Relaxed crystal structures

K3TcO2(CN)4 (P-1), relaxed in r2SCAN:
{"group": "P-1", "cell": {"a": 6.284, "b": 6.981, "c": 7.445, "alpha": 108.06, "beta": 109.91, "gamma": 104.45}, "sites": [["K", "1a", 0, 0, 0], ["K", "2i", 0.4576, 0.6653, 0.3019], ["Tc", "1g", 0, 0.5, 0.5], ["C", "2i", 0.1003, 0.4014, 0.7495], ["C", "2i", 0.3269, 0.7939, 0.6719], ["O", "2i", 0.1612, 0.366, 0.3911], ["N", "2i", 0.1542, 0.3409, 0.881], ["N", "2i", 0.491, 0.0525, 0.2542]]}

KN3 (I4/mcm), relaxed in PBEsol:
{"group": "I4/mcm", "cell": {"a": 6.064, "c": 7.044}, "sites": [["K", "4a", 0, 0, 0.25], ["N", "4d", 0, 0.5, 0], ["N", "8h", 0.1377, 0.6377, 0]]}

KN3 (P4/mmm), relaxed in PBEsol:
{"group": "P4/mmm", "cell": {"a": 3.55, "c": 5.422}, "sites": [["K", "1a", 0, 0, 0], ["N", "1d", 0.5, 0.5, 0.5], ["N", "2h", 0.5, 0.5, 0.2822]]}
